Relaxed structures from a DFT study of the MnP-type NiSi(010) / 7 atomic planes of N-terminated rock-salt TiN(111) / bcc Mo(110) junction

They can include metastable forms and reference structures, such as a clean host or a free molecule. Learned potentials proposed many of the starting structures, and made any amorphous part.

The stack (Mo99N76Ni70Si70Ti57), relaxed in r2SCAN under constraints:
372
Lattice="7.7317 0 0 -2.1425 18.5441 0 0 0 43" pbc="T T F"
Si 1.623 0.148 6.5
Si 6.17 0.769 6.5
Ni 2.67 2.242 6.5
Ni 0.392 3.653 6.5
Si 5.834 3.857 6.5
Si 2.649 4.478 6.5
Ni 6.88 5.951 6.5
Ni 4.602 7.362 6.5
Si 2.312 7.565 6.5
Si -0.872 8.186 6.5
Ni 3.359 9.66 6.5
Ni 1.081 11.071 6.5
Si -1.209 11.274 6.5
Si 3.338 11.895 6.5
Ni -0.162 13.368 6.5
Ni 5.292 14.78 6.5
Si 3.002 14.983 6.5
Si -0.183 15.604 6.5
Ni 4.048 17.077 6.5
Ni 1.771 18.489 6.5
Ni 0.004 0.009 8.166
Si 4.235 1.482 8.166
Si 1.051 2.103 8.166
Ni 6.493 2.306 8.166
Ni 4.215 3.718 8.166
Si 0.714 5.191 8.166
Si 5.261 5.812 8.166
Ni 2.971 6.015 8.166
Ni 0.694 7.426 8.166
Si 4.925 8.899 8.166
Si 1.74 9.52 8.166
Ni -0.55 9.724 8.166
Ni 4.904 11.135 8.166
Si 1.404 12.608 8.166
Si 5.951 13.229 8.166
Ni 3.661 13.432 8.166
Ni 1.383 14.844 8.166
Si 5.614 16.317 8.166
Si 2.43 16.938 8.166
Ni 0.139 17.141 8.166
Si 1.623 0.148 9.831
Si 6.17 0.769 9.831
Ni 2.67 2.242 9.831
Ni 0.392 3.653 9.831
Si 5.834 3.857 9.831
Si 2.649 4.478 9.831
Ni 6.88 5.951 9.831
Ni 4.602 7.362 9.831
Si 2.312 7.565 9.831
Si -0.872 8.186 9.831
Ni 3.359 9.66 9.831
Ni 1.081 11.071 9.831
Si -1.209 11.274 9.831
Si 3.338 11.895 9.831
Ni -0.162 13.368 9.831
Ni 5.292 14.78 9.831
Si 3.002 14.983 9.831
Si -0.183 15.604 9.831
Ni 4.048 17.077 9.831
Ni 1.771 18.489 9.831
Si 0.756 5.225 11.448
Ni 7.707 0.025 11.511
Si 4.228 1.474 11.513
Si 1.063 2.088 11.497
Ni 6.477 2.309 11.486
Ni 4.224 3.711 11.495
Si 5.279 5.791 11.473
Ni 2.987 6.017 11.478
Ni 0.714 7.442 11.495
Si 4.963 8.912 11.474
Si 1.765 9.516 11.502
Ni -0.532 9.724 11.48
Ni 4.91 11.138 11.498
Si 1.405 12.606 11.501
Si 5.924 13.233 11.503
Ni 3.632 13.439 11.505
Ni 1.363 14.85 11.497
Si 5.556 16.322 11.511
Si 2.404 16.951 11.505
Ni 0.112 17.136 11.496
Si 1.625 0.141 13.113
Ni 0.401 3.681 13.057
Ni 6.937 5.951 13.108
Ni 4.649 7.346 13.08
Ni 3.412 9.639 13.146
Ni 1.091 11.047 13.149
Ni -0.187 13.356 13.134
Si -0.293 15.584 13.12
Si 6.137 0.813 13.209
Ni 2.688 2.252 13.172
Si 5.862 3.882 13.152
Si 2.704 4.494 13.163
Si 2.367 7.541 13.166
Si -0.82 8.179 13.166
Si -1.182 11.224 13.173
Si 3.354 11.878 13.174
Ni 5.207 14.783 13.174
Si 2.921 15.035 13.193
Ni 3.97 17.106 13.196
Ni 1.768 18.481 13.193
Ni 0.001 0.069 14.697
Si 0.912 2.276 14.751
Ni 4.274 3.758 14.801
Si 0.809 5.151 14.791
Si 5.328 5.919 14.805
Ni 2.996 6.004 14.843
Ni 0.814 7.394 14.845
Si 5.001 8.778 14.846
Si 1.813 9.512 14.803
Ni 4.997 11.05 14.831
Si 1.378 12.653 14.798
Si 5.881 13.161 14.794
Ni 3.582 13.433 14.804
Ni 1.252 14.91 14.822
Ni -0.031 17.069 14.772
Si 4.367 1.477 14.941
Ni -0.489 9.584 14.917
Si 5.348 16.367 14.885
Ni 6.422 2.317 14.979
Si 2.33 17.059 15.046
Ni 2.338 0.763 15.278
Si 2.634 3.613 16.299
Ni -0.614 5.952 16.347
Ni 3.473 9.612 16.298
Ni 5.105 14.699 16.312
Si -0.447 15.513 16.326
Ni 0.367 3.637 16.381
Si 5.785 4.146 16.403
Ni 1.318 11.132 16.369
Ni -0.27 13.275 16.353
Ni 4.599 7.277 16.501
Si -1.06 11.07 16.464
Si 3.617 11.896 16.473
Si 2.714 14.74 16.495
Si 2.297 7.649 16.663
Si -0.374 8.187 16.708
Ni 4.16 0.127 16.786
Ni 3.799 16.734 16.791
Si -0.759 18.12 16.996
Si 6.723 1.452 17.058
N 5.322 18.451 17.707
N -0.376 16.498 17.826
N 3.195 6.642 17.925
N 6.082 7.62 17.895
N 1.011 8.385 17.887
N 5.222 1.546 18.003
N 2.837 3.569 18.015
N 0.453 5.562 18.043
N 2.35 0.601 18.069
N 0.008 2.557 18.056
N 5.478 4.489 18.074
N 6.442 10.518 18.105
N 4.165 12.366 18.07
N 2.066 14.365 18.073
N 4.762 15.346 18.116
N 2.506 17.275 18.146
N 3.715 9.506 18.176
N 1.48 11.432 18.225
N -0.754 13.406 18.202
Ti 1.072 3.973 19.017
Ti 3.454 1.958 19.08
Ti 3.832 4.975 19.071
Ti 6.594 5.905 19.106
Ti 4.34 7.917 19.109
Ti 2.055 9.833 19.119
Ti 5.299 13.732 19.095
Ti 1.558 6.82 19.191
Ti 4.785 10.783 19.201
Ti -0.175 11.808 19.179
Ti 2.537 12.737 19.234
Ti 0.351 14.657 19.185
Ti 3.093 15.687 19.209
Ti 0.899 17.585 19.198
Ti 5.695 0.017 19.253
Ti 0.737 1.046 19.303
Ti 6.114 2.994 19.283
Ti -0.692 8.855 19.266
Ti 5.799 16.583 19.267
N 4.047 0.374 20.414
N 1.785 2.334 20.393
N 4.46 3.296 20.393
N 7.212 4.272 20.404
N 2.199 5.227 20.357
N 4.917 6.235 20.355
N -0.078 7.202 20.409
N 2.652 8.173 20.414
N 5.393 9.165 20.437
N -1.351 15.026 20.441
N -0.836 17.928 20.442
N 6.784 1.333 20.461
N 0.388 10.131 20.456
N 3.124 11.106 20.471
N 5.857 12.096 20.473
N 0.883 13.09 20.47
N 3.642 14.035 20.473
N 1.394 15.975 20.457
N 4.166 16.956 20.472
Ti 2.83 3.633 21.588
Ti 5.539 4.619 21.631
Ti 0.541 5.583 21.605
Ti 3.276 6.556 21.636
Ti 5.989 7.525 21.623
Ti 2.382 0.693 21.657
Ti 5.119 1.665 21.671
Ti 0.115 2.652 21.665
Ti 0.993 8.508 21.674
Ti 3.726 9.48 21.658
Ti 6.454 10.464 21.696
Ti 1.449 11.428 21.687
Ti 4.199 12.423 21.722
Ti -0.792 13.417 21.67
Ti 1.949 14.381 21.713
Ti 4.711 15.335 21.691
Ti -0.275 16.345 21.69
Ti 2.486 17.298 21.66
Ti 5.229 18.273 21.696
N 5.709 0.068 22.931
N 0.728 1.047 22.91
N 3.45 2.026 22.893
N 6.18 2.997 22.89
N 1.177 3.972 22.888
N 3.89 4.93 22.874
N 6.611 5.904 22.887
N 1.605 6.868 22.883
N 4.325 7.842 22.892
N -0.685 8.819 22.9
N 2.043 9.805 22.911
N 4.772 10.782 22.928
N -0.232 11.777 22.939
N 2.515 12.75 22.945
N 0.287 14.713 22.947
N 5.805 16.659 22.94
N 0.831 17.631 22.935
N 5.266 13.723 22.953
N 3.052 15.68 22.955
Ti 4.051 0.411 24.11
Ti 6.8 1.389 24.113
Ti 1.801 2.35 24.096
Ti 4.522 3.33 24.082
Ti -0.488 4.282 24.09
Ti 2.237 5.257 24.075
Ti 4.947 6.232 24.084
Ti -0.06 7.2 24.081
Ti 2.649 8.18 24.085
Ti 5.373 9.147 24.088
Ti 0.363 10.126 24.116
Ti 3.083 11.103 24.114
Ti 5.819 12.086 24.138
Ti 0.843 13.063 24.136
Ti -1.384 15.025 24.131
Ti 1.374 16.011 24.142
Ti 4.14 17.002 24.124
Ti -0.841 17.986 24.123
Ti 3.589 14.042 24.168
N 5.177 1.735 25.348
N 2.906 3.666 25.348
N 5.62 4.635 25.346
N 0.597 5.599 25.348
N 3.3 6.569 25.343
N 2.435 0.764 25.354
N 0.186 2.701 25.352
N 6.003 7.536 25.352
N 0.97 8.503 25.358
N 3.673 9.473 25.369
N 6.381 10.443 25.377
N 1.365 11.423 25.397
N 4.099 12.4 25.399
N -0.878 13.393 25.405
N 1.888 14.399 25.395
N 4.684 15.398 25.385
N -0.274 16.379 25.369
N 2.5 17.357 25.361
N 5.265 18.331 25.36
Mo 5.768 0.081 26.624
Mo 0.802 1.061 26.623
Mo 3.549 2.042 26.63
Mo 6.285 3.023 26.628
Mo 1.275 3.994 26.639
Mo 3.982 4.969 26.636
Mo 6.68 5.934 26.644
Mo 1.644 6.898 26.644
Mo 5.137 13.695 26.644
Mo 0.201 14.665 26.636
Mo 3.018 15.65 26.628
Mo -1.911 16.647 26.638
Mo 0.864 17.64 26.627
Mo 4.33 7.86 26.654
Mo -0.711 8.829 26.661
Mo 1.972 9.787 26.672
Mo 4.672 10.765 26.669
Mo -0.359 11.733 26.681
Mo 2.378 12.721 26.656
Mo 2.85 3.385 28.949
Mo 5.463 4.298 28.936
Mo 0.352 5.219 28.924
Mo 2.981 6.141 28.916
Mo 5.615 7.072 28.912
Mo 0.519 7.999 28.91
Mo 3.157 8.932 28.911
Mo 5.789 9.862 28.915
Mo 0.686 10.792 28.922
Mo 3.299 11.721 28.934
Mo 3.219 17.308 28.948
Mo 2.785 0.633 28.964
Mo 5.377 1.554 28.965
Mo 0.245 2.472 28.962
Mo 5.898 12.647 28.951
Mo 0.746 13.568 28.973
Mo 3.303 14.494 28.991
Mo 5.849 15.425 28.989
Mo 0.659 16.369 28.961
Mo -1.942 18.247 28.956
Mo 6.738 0.612 31.149
Mo 4.205 2.475 31.15
Mo 6.807 3.403 31.148
Mo 1.679 4.328 31.144
Mo 4.287 5.252 31.14
Mo 6.896 6.175 31.136
Mo 1.778 7.099 31.132
Mo 4.39 8.022 31.134
Mo -0.73 8.947 31.134
Mo 1.878 9.87 31.14
Mo 4.482 10.794 31.145
Mo 1.605 1.544 31.151
Mo -0.652 11.716 31.154
Mo 1.94 12.637 31.162
Mo 4.527 13.563 31.163
Mo -0.621 14.497 31.16
Mo 1.963 15.433 31.16
Mo 4.549 16.366 31.162
Mo -0.593 17.296 31.159
Mo 1.999 18.224 31.152
Mo 2.906 0.606 33.352
Mo 5.505 1.533 33.352
Mo 0.373 2.461 33.352
Mo 2.972 3.388 33.352
Mo 5.571 4.315 33.352
Mo 0.438 5.242 33.352
Mo 3.037 6.169 33.352
Mo 5.636 7.097 33.352
Mo 0.503 8.024 33.352
Mo 3.102 8.951 33.352
Mo 5.701 9.878 33.352
Mo 0.568 10.805 33.352
Mo 3.167 11.733 33.352
Mo 5.766 12.66 33.352
Mo 0.634 13.587 33.352
Mo 3.232 14.514 33.352
Mo 5.831 15.441 33.352
Mo 0.699 16.369 33.352
Mo 3.298 17.296 33.352
Mo -1.835 18.223 33.352
Mo 6.772 0.606 35.556
Mo 1.64 1.533 35.556
Mo 4.239 2.461 35.556
Mo 6.838 3.388 35.556
Mo 1.705 4.315 35.556
Mo 4.304 5.242 35.556
Mo 6.903 6.169 35.556
Mo 1.77 7.097 35.556
Mo 4.369 8.024 35.556
Mo -0.764 8.951 35.556
Mo 1.835 9.878 35.556
Mo 4.434 10.805 35.556
Mo -0.699 11.733 35.556
Mo 1.9 12.66 35.556
Mo 4.499 13.587 35.556
Mo -0.633 14.514 35.556
Mo 1.966 15.441 35.556
Mo 4.565 16.369 35.556
Mo -0.568 17.296 35.556
Mo 2.031 18.223 35.556

The stack (Mo99N76Ni69Si69Ti57), relaxed in r2SCAN under constraints:
370
Lattice="7.7317 0 0 -2.1425 18.5441 0 0 0 43" pbc="T T F"
Si 1.623 0.148 6.5
Si 6.17 0.769 6.5
Ni 2.67 2.242 6.5
Ni 0.392 3.653 6.5
Si 5.834 3.857 6.5
Si 2.649 4.478 6.5
Ni 6.88 5.951 6.5
Ni 4.602 7.362 6.5
Si 2.312 7.565 6.5
Si -0.872 8.186 6.5
Ni 3.359 9.66 6.5
Ni 1.081 11.071 6.5
Si -1.209 11.274 6.5
Si 3.338 11.895 6.5
Ni -0.162 13.368 6.5
Ni 5.292 14.78 6.5
Si 3.002 14.983 6.5
Si -0.183 15.604 6.5
Ni 4.048 17.077 6.5
Ni 1.771 18.489 6.5
Ni 0.004 0.009 8.166
Si 4.235 1.482 8.166
Si 1.051 2.103 8.166
Ni 6.493 2.306 8.166
Ni 4.215 3.718 8.166
Si 0.714 5.191 8.166
Si 5.261 5.812 8.166
Ni 2.971 6.015 8.166
Ni 0.694 7.426 8.166
Si 4.925 8.899 8.166
Si 1.74 9.52 8.166
Ni -0.55 9.724 8.166
Ni 4.904 11.135 8.166
Si 1.404 12.608 8.166
Si 5.951 13.229 8.166
Ni 3.661 13.432 8.166
Ni 1.383 14.844 8.166
Si 5.614 16.317 8.166
Si 2.43 16.938 8.166
Ni 0.139 17.141 8.166
Si 1.623 0.148 9.831
Si 6.17 0.769 9.831
Ni 2.67 2.242 9.831
Ni 0.392 3.653 9.831
Si 5.834 3.857 9.831
Si 2.649 4.478 9.831
Ni 6.88 5.951 9.831
Ni 4.602 7.362 9.831
Si 2.312 7.565 9.831
Si -0.872 8.186 9.831
Ni 3.359 9.66 9.831
Ni 1.081 11.071 9.831
Si -1.209 11.274 9.831
Si 3.338 11.895 9.831
Ni -0.162 13.368 9.831
Ni 5.292 14.78 9.831
Si 3.002 14.983 9.831
Si -0.183 15.604 9.831
Ni 4.048 17.077 9.831
Ni 1.771 18.489 9.831
Ni 2.986 6.004 11.43
Si 4.957 8.934 11.426
Si 4.229 1.455 11.532
Si 1.036 2.1 11.505
Ni 6.479 2.301 11.5
Ni 4.199 3.698 11.491
Si 0.698 5.203 11.48
Si 5.273 5.754 11.458
Ni 0.661 7.438 11.502
Si 1.736 9.537 11.461
Ni -0.56 9.756 11.462
Ni 4.912 11.16 11.478
Si 1.421 12.653 11.469
Si 5.953 13.245 11.519
Ni 3.661 13.449 11.517
Ni 1.389 14.866 11.517
Si 5.613 16.283 11.54
Si 2.433 16.946 11.531
Ni 0.135 17.13 11.53
Ni -2.129 18.541 11.512
Ni 4.623 7.337 13.002
Si 2.39 7.599 12.982
Ni 2.642 2.271 13.145
Si 2.618 4.531 13.134
Si 6.738 8.2 13.092
Ni 3.452 9.658 13.062
Ni 1.054 11.109 13.058
Si 1.639 0.144 13.201
Si 6.203 0.78 13.217
Ni 0.377 3.692 13.153
Si 5.806 3.865 13.167
Ni 6.823 5.932 13.151
Si -1.232 11.232 13.2
Si 3.367 11.873 13.156
Ni -0.167 13.341 13.179
Ni 5.299 14.745 13.248
Si -0.148 15.578 13.219
Ni 4.058 17.059 13.167
Ni 1.801 18.487 13.242
Si 2.984 14.925 13.266
Ni 0.671 7.471 14.402
Si 1.694 9.512 14.477
Ni 2.986 6.19 14.667
Si 4.233 1.621 14.793
Si 1.003 2.177 14.838
Ni 4.136 3.844 14.763
Si 0.721 5.336 14.774
Ni 0.06 0.081 14.876
Ni 6.452 2.345 14.911
Si 5.269 5.899 14.933
Si 4.915 8.647 14.892
Ni -0.636 9.575 14.85
Ni 4.985 10.98 14.946
Si 1.449 12.49 14.868
Si 5.965 13.122 14.887
Ni 3.621 13.261 14.875
Si 5.624 16.371 14.86
Si 2.521 16.839 14.91
Ni 0.181 17.096 14.896
Ni 1.42 14.788 15.045
Ni 3.094 9.215 16.185
Ni 5.071 14.709 16.249
Ni 4.11 0.002 16.284
Ni 2.649 2.447 16.281
Ni 1.081 10.72 16.315
Si 1.861 0.234 16.383
Ni 0.361 3.873 16.354
Si 5.787 3.962 16.363
Si 2.603 4.767 16.372
Si 0.799 8.339 16.401
Si 3.349 11.481 16.41
Si -0.448 15.399 16.394
Ni 4.213 17.228 16.408
Ni -0.062 13.13 16.452
Ni 4.462 7.226 16.598
Si -1.243 10.885 16.745
Si 6.366 0.981 16.752
Si 2.565 14.82 17.089
N 2.906 5.586 17.901
N -1.149 12.397 17.939
N 4.839 0.756 17.952
N 5.22 3.732 17.988
N 5.645 6.688 18.026
N 0.635 7.71 17.98
N 3.394 8.586 17.983
N 6.119 9.731 18.038
N 1.611 13.628 18.048
N 4.186 14.504 17.964
N 7.374 1.669 18.059
N 2.465 2.718 18.142
N 0.174 4.683 18.08
N 3.786 11.609 18.083
N -0.609 15.526 18.112
N 2.125 16.283 18.073
N -0.225 18.373 18.073
N 1.091 10.611 18.203
N 4.833 17.399 18.19
Ti 4.115 2.366 19.031
Ti -0.44 6.284 18.955
Ti 2.334 7.264 19.049
Ti 5.086 8.297 18.974
Ti 2.783 10.159 19.043
Ti 5.914 14.11 18.999
Ti 1.362 1.446 19.123
Ti 6.874 3.366 19.106
Ti 1.835 4.321 19.139
Ti 4.592 5.345 19.058
Ti 0.562 12.232 19.104
Ti 1.539 17.98 19.058
Ti 0.048 9.302 19.19
Ti 5.488 11.249 19.232
Ti 3.243 13.144 19.248
Ti 3.789 16.129 19.214
Ti -1.264 17.071 19.161
Ti 6.388 0.417 19.328
Ti 0.976 15.145 19.319
N 6.23 5.033 20.345
N 1.228 6.014 20.333
N 3.959 6.979 20.312
N 3.067 1.103 20.379
N 5.765 2.11 20.422
N 0.768 3.055 20.395
N 3.523 4.05 20.369
N 6.682 7.971 20.359
N 1.705 8.92 20.369
N 4.427 9.915 20.382
N -0.563 10.909 20.427
N 2.173 11.867 20.438
N 4.93 12.867 20.403
N -0.091 13.803 20.413
N 5.434 15.737 20.437
N 0.331 0.143 20.472
N 2.68 14.788 20.496
N 0.436 16.763 20.453
N 3.141 17.694 20.465
Ti 2.442 2.748 21.616
Ti 5.159 3.709 21.599
Ti 0.157 4.703 21.59
Ti 2.88 5.671 21.604
Ti 5.6 6.663 21.574
Ti 0.616 7.611 21.594
Ti 3.355 8.596 21.576
Ti 6.075 9.571 21.65
Ti 1.096 10.572 21.633
Ti 3.841 11.549 21.647
Ti -1.136 12.526 21.633
Ti -0.145 18.352 21.64
Ti 4.709 0.791 21.66
Ti 7.452 1.778 21.669
Ti 1.601 13.482 21.712
Ti 4.355 14.44 21.659
Ti -0.645 15.425 21.67
Ti 2.118 16.413 21.693
Ti 4.839 17.378 21.703
N 1.822 4.377 22.846
N 4.549 5.346 22.834
N -0.465 6.318 22.838
N 2.271 7.289 22.831
N 5.002 8.259 22.845
N 6.395 0.477 22.907
N 1.397 1.45 22.888
N 4.11 2.432 22.868
N 6.827 3.415 22.863
N 0.014 9.232 22.852
N 2.757 10.205 22.874
N 5.498 11.191 22.887
N 0.511 12.163 22.907
N 3.27 13.147 22.924
N 6.024 14.125 22.931
N 1.033 15.108 22.94
N 3.792 16.069 22.948
N -1.203 17.063 22.928
N 1.519 18.041 22.917
Ti 3.486 4.062 24.044
Ti 6.202 5.034 24.041
Ti 1.201 5.989 24.037
Ti 3.925 6.972 24.024
Ti 6.656 7.935 24.038
Ti 1.655 8.887 24.048
Ti 0.337 0.165 24.101
Ti 3.065 1.143 24.076
Ti 5.785 2.109 24.067
Ti 0.769 3.095 24.053
Ti 4.411 9.853 24.062
Ti -0.566 10.843 24.07
Ti 2.191 11.82 24.088
Ti 4.943 12.794 24.099
Ti -0.029 13.777 24.124
Ti 2.72 14.769 24.134
Ti 5.473 15.757 24.132
Ti 0.479 16.738 24.124
Ti 3.201 17.733 24.116
N 7.46 1.789 25.338
N 2.428 2.757 25.328
N 5.13 3.723 25.32
N 0.103 4.692 25.317
N 2.819 5.659 25.308
N 5.535 6.622 25.305
N 0.535 7.58 25.303
N 3.271 8.545 25.31
N 6.028 9.516 25.311
N 1.059 10.488 25.318
N 3.824 11.458 25.329
N 4.753 0.816 25.35
N -1.138 12.439 25.351
N 1.653 13.424 25.367
N 4.435 14.427 25.382
N -0.536 15.423 25.382
N 2.21 16.415 25.388
N 4.93 17.399 25.37
N -0.089 18.381 25.359
Mo 6.45 0.488 26.639
Mo 1.411 1.457 26.634
Mo 4.093 2.425 26.629
Mo 6.785 3.391 26.62
Mo 1.749 4.359 26.611
Mo 4.453 5.325 26.602
Mo -0.567 6.294 26.596
Mo 2.158 7.267 26.594
Mo 4.902 8.244 26.586
Mo -0.07 9.221 26.582
Mo 2.692 10.197 26.589
Mo 5.457 11.184 26.6
Mo 0.515 12.181 26.603
Mo 3.328 13.17 26.609
Mo -1.596 14.149 26.621
Mo 1.178 15.12 26.63
Mo 3.94 16.104 26.654
Mo -1.082 17.079 26.651
Mo 1.621 18.061 26.651
Mo 2.61 0.399 28.889
Mo 5.246 1.332 28.885
Mo 0.149 2.262 28.883
Mo 2.785 3.195 28.887
Mo 5.417 4.122 28.892
Mo 0.31 5.045 28.901
Mo 2.928 5.961 28.913
Mo 5.536 6.871 28.924
Mo 0.407 7.785 28.933
Mo 3.004 8.702 28.936
Mo 5.593 9.623 28.932
Mo 0.438 10.556 28.923
Mo 3.005 11.493 28.924
Mo 5.558 12.436 28.949
Mo 5.489 15.228 28.938
Mo 0.348 16.155 28.921
Mo 2.951 17.082 28.905
Mo 5.572 18.013 28.895
Mo 0.37 13.374 28.966
Mo 2.92 14.304 28.959
Mo 6.51 0.387 31.109
Mo 1.388 1.312 31.106
Mo 3.999 2.237 31.105
Mo 6.612 3.161 31.105
Mo 1.491 4.084 31.108
Mo 4.101 5.008 31.113
Mo 6.707 5.932 31.117
Mo 1.577 6.859 31.12
Mo 4.179 7.787 31.121
Mo -0.954 8.717 31.121
Mo 1.644 9.649 31.122
Mo 4.239 10.578 31.127
Mo -0.901 11.506 31.133
Mo 1.687 12.436 31.133
Mo 4.273 13.372 31.13
Mo -0.875 14.308 31.133
Mo 1.71 15.238 31.135
Mo 4.299 16.162 31.131
Mo -0.839 17.084 31.122
Mo 1.763 18.008 31.116
Mo 2.682 0.379 33.323
Mo 5.281 1.306 33.323
Mo 0.148 2.234 33.323
Mo 2.747 3.161 33.323
Mo 5.346 4.088 33.323
Mo 0.213 5.015 33.323
Mo 2.812 5.942 33.323
Mo 5.411 6.87 33.323
Mo 0.278 7.797 33.323
Mo 2.877 8.724 33.323
Mo 5.476 9.651 33.323
Mo 0.344 10.578 33.323
Mo 2.943 11.506 33.323
Mo 5.542 12.433 33.323
Mo 0.409 13.36 33.323
Mo 3.008 14.287 33.323
Mo 5.607 15.214 33.323
Mo 0.474 16.142 33.323
Mo 3.073 17.069 33.323
Mo -2.06 17.996 33.323
Mo 6.548 0.379 35.527
Mo 1.415 1.306 35.527
Mo 4.014 2.234 35.527
Mo 6.613 3.161 35.527
Mo 1.48 4.088 35.527
Mo 4.079 5.015 35.527
Mo 6.678 5.942 35.527
Mo 1.545 6.87 35.527
Mo 4.144 7.797 35.527
Mo -0.989 8.724 35.527
Mo 1.61 9.651 35.527
Mo 4.209 10.578 35.527
Mo -0.923 11.506 35.527
Mo 1.676 12.433 35.527
Mo 4.275 13.36 35.527
Mo -0.858 14.287 35.527
Mo 1.741 15.214 35.527
Mo 4.34 16.142 35.527
Mo -0.793 17.069 35.527
Mo 1.806 17.996 35.527
